Relaxed surfaces of Ru2Ca3O7 (Cmc21)

Miller indices refer to the conventional cell with roughly a = 19.4 Å, b = 5.4 Å, c = 5.5 Å. A slab's termination, or an adsorbate's site, needn't be the most stable one. Unless it was free, the lattice is the bulk crystal's, which may come from another functional.

A (100) slab with H added as an adsorbate (6 Ca, 1 H, 14 O and 4 Ru atoms, net moment 7 μB), relaxed in RPBE with the first 14 atoms held:
25
Lattice="5.4799 0 0 0 5.6521 0 0 0 22.8559" pbc="T T F"
O 1.782 0.167 6.274
O 3.698 2.993 6.274
Ca 1.484 2.464 6.525
Ca 3.996 5.29 6.525
O 5.192 1.146 7.819
O 0.288 3.972 7.819
Ru 4.131 2.821 8.208
Ru 1.349 5.647 8.208
O 2.43 1.717 8.582
O 3.05 4.543 8.582
Ca 4.028 0.342 10.178
O 4.61 2.677 10.178
Ca 1.451 3.169 10.178
O 0.87 5.503 10.178
O 2.424 1.718 11.777
O 3.03 4.54 11.758
Ru 1.327 5.647 12.104
Ru 4.115 2.825 12.154
O 5.213 1.171 12.595
O 0.254 4.028 12.657
Ca 3.984 5.278 13.735
Ca 1.457 2.467 13.753
O 3.636 3.018 14.105
O 1.794 0.212 14.348
H 1.277 5.223 14.858

A (100) slab with OH added as an adsorbate (6 Ca, 1 H, 15 O and 4 Ru atoms, net moment 9 μB), relaxed in RPBE with the first 14 atoms held:
26
Lattice="5.4799 0 0 0 5.6521 0 0 0 22.8559" pbc="T T F"
O 1.782 0.167 6.274
O 3.698 2.993 6.274
Ca 1.484 2.464 6.525
Ca 3.996 5.29 6.525
O 5.192 1.146 7.819
O 0.288 3.972 7.819
Ru 4.131 2.821 8.208
Ru 1.349 5.647 8.208
O 2.43 1.717 8.582
O 3.05 4.543 8.582
Ca 4.028 0.342 10.178
O 4.61 2.677 10.178
Ca 1.451 3.169 10.178
O 0.87 5.503 10.178
O 2.977 4.473 11.641
O 2.492 1.657 11.68
Ru 1.412 0.002 12.148
Ru 4.068 2.869 12.183
O 5.22 1.171 12.545
O 0.25 3.998 12.636
O 1.967 0.139 13.944
O 3.522 3.06 13.977
Ca 4.236 5.432 14.147
Ca 1.211 2.328 14.161
O 5.334 1.152 15.657
H 4.848 1.561 16.388

A (100) slab (6 Ca, 14 O and 4 Ru atoms, net moment 8 μB), relaxed in RPBE with the first 14 atoms held:
24
Lattice="5.4799 0 0 0 5.6521 0 0 0 22.8559" pbc="T T F"
O 1.782 0.167 6.274
O 3.698 2.993 6.274
Ca 1.484 2.464 6.525
Ca 3.996 5.29 6.525
O 5.192 1.146 7.819
O 0.288 3.972 7.819
Ru 4.131 2.821 8.208
Ru 1.349 5.647 8.208
O 2.43 1.717 8.582
O 3.05 4.543 8.582
Ca 4.028 0.342 10.178
O 4.61 2.677 10.178
Ca 1.451 3.169 10.178
O 0.87 5.503 10.178
O 2.432 1.717 11.775
O 3.05 4.543 11.775
Ru 4.131 2.822 12.149
Ru 1.35 5.648 12.149
O 5.192 1.146 12.537
O 0.289 3.971 12.537
Ca 1.484 2.464 13.831
Ca 3.998 5.291 13.831
O 1.783 0.167 14.083
O 3.699 2.993 14.082
